Relaxed structures: Pnma IrSi(101) on R-3c TeO3(0001)

3 cells of IrSi(101) on 4 of TeO3(0001), with [10-1] along [01-10]; the film is strained by +1.4% and +0.2% in the plane and −0.6% along its normal. The learned potential PET-MAD placed the film on the substrate, for up to three pairs of terminations. DFT then relaxed up to 6 Å on each side of the interface, with the rest of the substrate held and the rest of the film rigid, and the same atoms of each slab alone.

The interface (36 Ir, 108 O, 36 Si and 36 Te atoms), relaxed in r2SCAN+rVV10:
216
Lattice="-7.3246 4.2288 0 -4.883 -8.4577 0 0 0 46.08" pbc="T T F"
O -7.883 -6.491 6.66
O -5.441 -2.262 6.66
O -4.532 -7.329 7.031
O -2.09 -3.1 7.031
O -3.167 -3.913 7.228
O -0.726 0.316 7.228
Te -7.193 -7.088 8.21
Te -4.752 -2.859 8.21
Te -9.909 -2.812 8.194
Te -7.468 1.417 8.194
O -10.494 -4.35 9.14
O -5.571 -4.357 9.065
O -8.053 -0.121 9.14
O -3.13 -0.128 9.065
O -8.197 -2.738 9.219
O -5.755 1.49 9.219
O -8.158 -5.779 9.281
O -3.31 -5.697 9.325
O -5.716 -1.55 9.281
O -0.869 -1.468 9.325
O -5.696 -6.952 9.394
O -3.254 -2.723 9.394
Te -7.309 -1.466 10.374
Te -4.868 2.763 10.374
Te -4.872 -5.608 10.469
Te -2.43 -1.379 10.469
O -4.137 -7.037 11.507
O -6.47 -5.543 11.488
O -8.908 -4.33 11.454
O -4.028 -4.255 11.492
O -6.589 -2.865 11.467
O -1.696 -2.809 11.507
O -8.908 -1.317 11.46
O -4.029 -1.314 11.488
O -6.467 -0.102 11.454
O -1.586 -0.026 11.492
O -4.148 1.364 11.467
O -6.467 2.912 11.46
Te -12.19 -4.229 12.611
Te -7.342 -4.23 12.609
Te -9.749 0 12.611
Te -4.9 -0.001 12.609
O -5.761 -7.158 13.696
O -8.011 -5.638 13.696
O -10.644 -4.119 13.696
O -5.761 -4.119 13.696
O -8.202 -2.929 13.696
O -3.319 -2.929 13.696
O -10.453 -1.41 13.696
O -5.57 -1.41 13.696
O -8.202 0.11 13.696
O -3.319 0.11 13.696
O -5.761 1.299 13.696
O -8.011 2.819 13.696
Te -9.766 -2.819 14.783
Te -4.883 -2.819 14.783
Te -7.325 1.41 14.783
Te -2.442 1.41 14.783
O -4.005 -6.938 15.87
O -6.447 -5.749 15.87
O -9.08 -4.229 15.87
O -4.197 -4.229 15.87
O -6.447 -2.709 15.87
O -1.564 -2.709 15.87
O -8.889 -1.52 15.87
O -4.005 -1.52 15.87
O -6.638 0 15.87
O -1.755 0 15.87
O -4.006 1.52 15.87
O -6.447 2.709 15.87
Te -4.883 -5.638 16.956
Te -7.325 -1.41 16.956
Te -2.442 -1.41 16.956
Te -4.883 2.819 16.956
O -5.57 -7.048 18.043
O -8.202 -5.528 18.043
O -3.319 -5.528 18.043
O -10.644 -4.339 18.043
O -5.761 -4.339 18.043
O -8.011 -2.819 18.043
O -3.128 -2.819 18.043
O -5.761 -1.299 18.043
O -0.877 -1.299 18.043
O -8.202 -0.11 18.043
O -3.319 -0.11 18.043
O -5.57 1.41 18.043
Te -7.325 -4.229 19.13
Te -2.442 -4.229 19.13
Te -4.883 0 19.13
Te 0 0 19.13
O -6.638 -5.638 20.217
O -8.889 -4.119 20.217
O -4.005 -4.119 20.217
O -11.33 -2.929 20.217
O -6.447 -2.929 20.217
O -9.08 -1.41 20.217
O -4.197 -1.41 20.217
O -6.447 0.11 20.217
O -1.564 0.11 20.217
O -8.889 1.299 20.217
O -4.006 1.299 20.217
O -6.638 2.819 20.217
Te -7.311 -7.05 21.307
Te -9.765 -2.811 21.302
Te -4.893 -2.819 21.3
Te -7.325 1.405 21.307
O -5.731 -6.948 22.418
O -8.168 -5.713 22.425
O -10.482 -4.208 22.427
O -5.61 -4.208 22.411
O -3.331 -2.76 22.449
O -10.611 -1.503 22.432
O -0.879 -1.518 22.437
O -3.17 0.005 22.422
O -5.734 1.498 22.41
O -8.215 -2.734 22.474
O -5.744 -1.523 22.457
O -8.027 0.015 22.462
Te -9.755 -5.627 23.454
Te -4.868 -5.591 23.493
Te -7.327 -1.411 23.532
Te -2.474 -1.424 23.484
O -6.465 2.884 24.548
O -6.429 -5.592 24.604
O -6.43 -0.092 24.617
O -1.668 -0.042 24.596
O -4.159 -6.994 24.7
O -4.041 -4.376 24.698
O -8.99 -4.33 24.702
O -8.871 -1.297 24.725
O -3.967 -1.315 24.713
O -4.158 1.505 24.67
O -6.614 -2.783 24.751
O -1.722 -2.681 24.786
Te -0.045 -0.021 25.547
Te -7.343 -4.272 25.689
Te -4.863 0.061 25.689
Te -9.681 0.038 25.827
O -7.963 0.113 26.874
O -6.201 1.96 27.114
O -8.111 -2.773 27.183
O -10.445 -3.823 27.501
O -2.922 1.399 27.484
O -4.291 -1.493 27.771
Si -9.415 -2.556 28.142
Si -7.223 0.911 28.073
Si -5.857 3.132 28.283
Si -5.315 -4.808 28.621
Si -1.926 0.833 28.636
Ir -3.04 -4.626 28.72
Si -3.164 -2.161 28.778
Ir -4.579 -7.056 28.913
Ir -7.203 -3.561 29.035
Ir -0.925 -1.254 29.025
Ir -5.638 -0.634 29.089
Ir -3.954 2.201 29.184
Ir -4.747 -3.138 30.534
Ir -9.341 -2.404 30.546
Ir -3.178 -0.317 30.54
Ir -7.719 0.466 30.527
Ir -6.313 -5.818 30.658
Si -6.921 -1.849 30.677
Si -5.302 1.027 30.745
Ir -5.923 3.41 30.694
Si -8.424 -4.616 30.8
Si -2.718 -4.287 31.152
Si -4.383 -7.054 31.333
Si -1.104 -1.448 31.352
Si -5.19 -4.648 32.346
Si -3.618 -1.919 32.28
Si -1.99 0.941 32.269
Si -8.393 -2.845 32.795
Si -6.804 -0.049 32.754
Si -5.088 2.767 32.846
Ir -6.031 -2.329 32.943
Ir -4.446 0.429 32.94
Ir -7.62 -5.119 33.007
Ir -10.481 -1.579 33.003
Ir -8.941 1.112 32.993
Ir -7.265 4.013 33.029
Ir -5.166 -4.723 34.71
Ir -9.63 -4.027 34.67
Ir -3.539 -1.904 34.71
Ir -8.002 -1.208 34.67
Ir -1.911 0.915 34.71
Ir -6.375 1.611 34.67
Si -4.459 -7.013 34.88
Si -2.831 -4.194 34.88
Si -1.203 -1.375 34.88
Si -7.601 -5.195 35.409
Si -5.973 -2.376 35.409
Si -4.345 0.443 35.409
Si -8.45 -2.828 36.403
Si -6.822 -0.009 36.403
Si -5.195 2.81 36.403
Si -4.289 -5.228 36.986
Ir -10.844 -3.324 37.029
Si -2.662 -2.409 36.986
Ir -9.217 -0.505 37.029
Si -1.034 0.41 36.986
Ir -7.589 2.314 37.029
Ir -6.424 -3.997 37.113
Ir -4.797 -1.178 37.113
Ir -3.169 1.641 37.113
Ir -5.55 -6.378 38.668
Ir -3.922 -3.559 38.668
Ir -2.294 -0.74 38.668
Ir -8.455 -2.827 38.8
Ir -6.827 -0.008 38.8
Ir -5.199 2.812 38.8
Si -7.629 -5.179 38.953
Si -6.001 -2.36 38.953
Si -4.373 0.459 38.953
Si -10.862 -3.307 39.386
Si -9.234 -0.488 39.386
Si -7.606 2.331 39.386

The strained slab of Pnma IrSi(101) alone (36 Ir and 36 Si atoms), relaxed in r2SCAN+rVV10:
72
Lattice="-7.3246 4.2288 0 -4.883 -8.4577 0 0 0 25.6" pbc="T T F"
Si -10.572 -4.83 7.172
Si -9.214 -2.376 7.23
Si -6.41 1.333 7.528
Si -5.247 -4.788 7.629
Si -1.883 0.997 7.557
Ir -4.347 -7.071 7.814
Ir -2.942 -4.512 7.85
Si -3.203 -2.032 7.902
Ir -0.86 -1.195 7.881
Ir -3.993 2.12 7.909
Ir -7.309 -3.636 7.979
Ir -5.321 -0.69 8.129
Ir -6.352 -5.974 9.543
Ir -4.794 -3.162 9.497
Ir -2.946 -0.125 9.534
Ir -7.564 0.501 9.498
Ir -9.3 -2.446 9.622
Si -6.868 -1.852 9.591
Ir -5.901 3.326 9.629
Si -8.432 -4.719 9.735
Si -5.136 0.994 9.781
Si -2.692 -4.285 10.188
Si -4.319 -7.071 10.264
Si -1.028 -1.418 10.255
Si -3.556 -1.872 11.168
Si -5.164 -4.71 11.262
Si -1.87 0.931 11.325
Si -6.733 -0.06 11.723
Si -8.315 -2.864 11.771
Si -5.032 2.75 11.818
Ir -5.976 -2.332 11.911
Ir -4.355 0.414 11.948
Ir -8.867 1.158 11.911
Ir -7.559 -5.164 11.957
Ir -10.462 -1.624 11.992
Ir -7.18 3.988 12.007
Ir -9.563 -4.038 13.637
Ir -7.936 -1.219 13.637
Ir -6.308 1.601 13.637
Ir -5.099 -4.734 13.677
Ir -3.472 -1.915 13.677
Ir -1.844 0.904 13.677
Si -4.392 -7.024 13.846
Si -2.764 -4.205 13.846
Si -1.136 -1.386 13.846
Si -7.534 -5.206 14.376
Si -5.906 -2.387 14.376
Si -4.278 0.433 14.376
Si -8.383 -2.839 15.37
Si -6.756 -0.02 15.37
Si -5.128 2.799 15.37
Si -4.222 -5.239 15.953
Ir -10.778 -3.335 15.996
Si -2.595 -2.419 15.953
Ir -9.15 -0.516 15.996
Si -0.967 0.4 15.953
Ir -7.522 2.303 15.996
Ir -6.357 -4.008 16.08
Ir -4.73 -1.189 16.08
Ir -3.102 1.63 16.08
Ir -5.483 -6.389 17.634
Ir -3.855 -3.57 17.634
Ir -2.227 -0.75 17.634
Ir -8.388 -2.837 17.767
Ir -6.76 -0.018 17.767
Ir -5.133 2.801 17.767
Si -7.562 -5.19 17.919
Si -5.934 -2.371 17.919
Si -4.306 0.448 17.919
Si -10.795 -3.318 18.353
Si -9.167 -0.499 18.353
Si -7.54 2.32 18.353

The interface (36 Ir, 108 O, 36 Si and 36 Te atoms), relaxed in r2SCAN+rVV10:
216
Lattice="-7.3246 4.2288 0 -4.883 -8.4577 0 0 0 46.08" pbc="T T F"
Te -12.066 -4.087 6.95
Te -9.625 0.141 6.95
O -5.997 -2.412 7.436
O -3.555 1.817 7.436
O -7.132 -5.765 7.517
O -4.691 -1.536 7.517
O -9.266 -3.939 7.551
O -6.824 0.29 7.551
O -4.014 -4.125 7.786
O -1.572 0.104 7.786
O -4.191 -6.801 7.932
O -1.749 -2.572 7.932
O -8.966 -1.32 7.899
O -6.525 2.909 7.899
Te -9.745 -2.832 8.918
Te -7.304 1.396 8.918
Te -7.322 -7.038 8.966
Te -4.881 -2.809 8.966
O -5.645 -4.285 9.907
O -3.203 -0.056 9.907
O -5.746 -6.98 10.042
O -8.182 -5.706 10.035
O -3.304 -2.751 10.042
O -8.129 -2.745 9.976
O -5.74 -1.477 10.035
O -5.688 1.484 9.976
O -10.507 -4.179 10.107
O -10.586 -1.475 10.06
O -8.065 0.05 10.107
O -8.144 2.754 10.06
Te -4.859 -5.633 11.135
Te -7.337 -1.404 11.128
Te -2.417 -1.404 11.135
Te -4.895 2.825 11.128
O -4.167 -7.041 12.235
O -6.454 -5.543 12.197
O -8.903 -4.307 12.225
O -4.032 -4.283 12.211
O -6.607 -2.823 12.21
O -1.725 -2.812 12.235
O -8.911 -1.341 12.236
O -4.012 -1.314 12.197
O -6.461 -0.079 12.225
O -1.591 -0.054 12.211
O -4.165 1.406 12.21
O -6.469 2.888 12.236
Te -7.325 -4.229 13.326
Te -2.442 -4.229 13.326
Te -4.883 0 13.326
Te 0 0 13.326
O -5.761 -7.158 14.413
O -8.011 -5.638 14.413
O -10.644 -4.119 14.413
O -5.761 -4.119 14.413
O -8.202 -2.929 14.413
O -3.319 -2.929 14.413
O -10.453 -1.41 14.413
O -5.57 -1.41 14.413
O -8.202 0.11 14.413
O -3.319 0.11 14.413
O -5.761 1.299 14.413
O -8.011 2.819 14.413
Te -9.766 -2.819 15.5
Te -4.883 -2.819 15.5
Te -7.325 1.41 15.5
Te -2.442 1.41 15.5
O -4.005 -6.938 16.587
O -6.447 -5.749 16.587
O -9.08 -4.229 16.587
O -4.197 -4.229 16.587
O -6.447 -2.709 16.587
O -1.564 -2.709 16.587
O -8.889 -1.52 16.587
O -4.005 -1.52 16.587
O -6.638 0 16.587
O -1.755 0 16.587
O -4.006 1.52 16.587
O -6.447 2.709 16.587
Te -4.883 -5.638 17.673
Te -7.325 -1.41 17.673
Te -2.442 -1.41 17.673
Te -4.883 2.819 17.673
O -5.57 -7.048 18.76
O -8.202 -5.528 18.76
O -3.319 -5.528 18.76
O -10.644 -4.339 18.76
O -5.761 -4.339 18.76
O -8.011 -2.819 18.76
O -3.128 -2.819 18.76
O -5.761 -1.299 18.76
O -0.877 -1.299 18.76
O -8.202 -0.11 18.76
O -3.319 -0.11 18.76
O -5.57 1.41 18.76
Te -7.325 -4.229 19.847
Te -2.442 -4.229 19.847
Te -4.883 0 19.847
Te 0 0 19.847
O -8.879 -4.138 20.947
O -11.35 -2.892 20.876
O -9.036 -1.427 20.881
O -6.455 0.098 20.939
O -8.914 1.317 20.945
O -6.623 2.808 20.914
O -6.614 -5.632 20.967
O -4.016 -4.105 20.958
O -6.465 -2.923 20.953
O -4.188 -1.401 20.98
O -1.559 0.091 20.982
O -3.993 1.301 20.964
Te -9.789 -2.802 21.989
Te -7.333 1.409 22.023
Te -7.3 -7.042 22.053
Te -4.914 -2.815 22.055
O -3.3 -5.715 23.015
O -10.494 -4.166 23.068
O -5.802 -1.516 23.136
O -8.094 -0.01 23.097
O -5.734 1.495 23.102
O -5.756 -6.97 23.221
O -8.155 -5.752 23.211
O -5.635 -4.227 23.169
O -8.262 -2.751 23.19
O -3.147 0.03 23.194
O -8.143 2.662 23.169
O -3.379 -2.752 23.26
Te -4.854 -5.604 24.236
Te -7.409 -1.404 24.224
Te -4.899 2.804 24.198
Te -2.492 -1.395 24.258
O -6.576 0.047 25.179
O -6.741 -2.925 25.28
O -8.932 -1.137 25.447
O -4.208 -1.374 25.458
O -4.251 1.344 25.515
O -6.382 -5.873 25.637
Te -5.099 -0.073 26.45
O -9.142 -3.332 26.741
O -4.603 -3.638 26.853
O -1.647 0.245 26.896
Si -8.891 -1.661 27.024
Si -6.199 -6.562 27.098
Te -6.493 -3.32 27.193
O -2.488 -2.236 27.346
O -5.802 2.976 27.259
O -4.551 -6.685 27.423
Si -9.391 -4.514 27.883
Si -3.474 -3.471 28.028
Si -2.313 -0.707 28.042
Ir -6.875 -1.068 28.105
Si -6.251 1.951 28.6
Ir -7.351 -5.251 28.723
Ir -10.45 -1.449 28.738
Ir -11.476 -3.952 28.828
Ir -4.177 0.548 28.873
Ir -8.389 1.118 28.895
Ir -3.625 -3.271 30.34
Ir -8.015 -2.555 30.288
Ir -5.3 -6.353 30.431
Ir -9.768 -5.513 30.391
Ir -1.971 -0.673 30.369
Si -5.948 -3.999 30.506
Si -4.466 -1.13 30.519
Ir -6.547 0.065 30.5
Si -7.654 -6.783 30.553
Si -11.736 -4.332 31.12
Si -10.143 -1.505 31.072
Si -8.534 1.276 31.218
Si -9.224 -3.85 32.026
Si -7.692 -1.11 32.135
Si -6 1.739 32.104
Si -6.098 -5.732 32.574
Si -4.519 -2.893 32.592
Si -2.872 -0.069 32.614
Ir -8.464 -6.218 32.79
Ir -2.442 -4.184 32.826
Ir -6.872 -3.435 32.779
Ir -11.269 -2.72 32.82
Ir -5.194 -0.603 32.819
Ir -8.042 2.971 32.811
Ir -6.505 -7.377 34.482
Ir -4.877 -4.557 34.482
Ir -9.34 -3.859 34.522
Ir -3.25 -1.738 34.482
Ir -7.712 -1.04 34.522
Ir -6.085 1.779 34.522
Si -11.677 -4.391 34.692
Si -10.049 -1.572 34.692
Si -8.421 1.247 34.692
Si -8.531 -6.203 35.221
Si -6.904 -3.384 35.221
Si -5.276 -0.565 35.221
Si -6.057 -5.755 36.215
Si -4.429 -2.936 36.215
Si -2.801 -0.117 36.215
Ir -5.289 -8.077 36.841
Ir -3.662 -5.258 36.841
Si -10.215 -3.352 36.798
Ir -2.034 -2.439 36.841
Si -8.588 -0.533 36.798
Si -6.96 2.287 36.798
Ir -8.082 -4.586 36.925
Ir -6.455 -1.766 36.925
Ir -4.827 1.053 36.925
Ir -10.581 -5.018 38.48
Ir -8.954 -2.199 38.48
Ir -7.326 0.62 38.48
Ir -6.053 -5.759 38.612
Ir -4.425 -2.94 38.612
Ir -2.798 -0.12 38.612
Si -8.504 -6.22 38.765
Si -6.876 -3.4 38.765
Si -5.248 -0.581 38.765
Si -5.266 -8.084 39.198
Si -3.638 -5.264 39.198
Si -2.01 -2.445 39.198
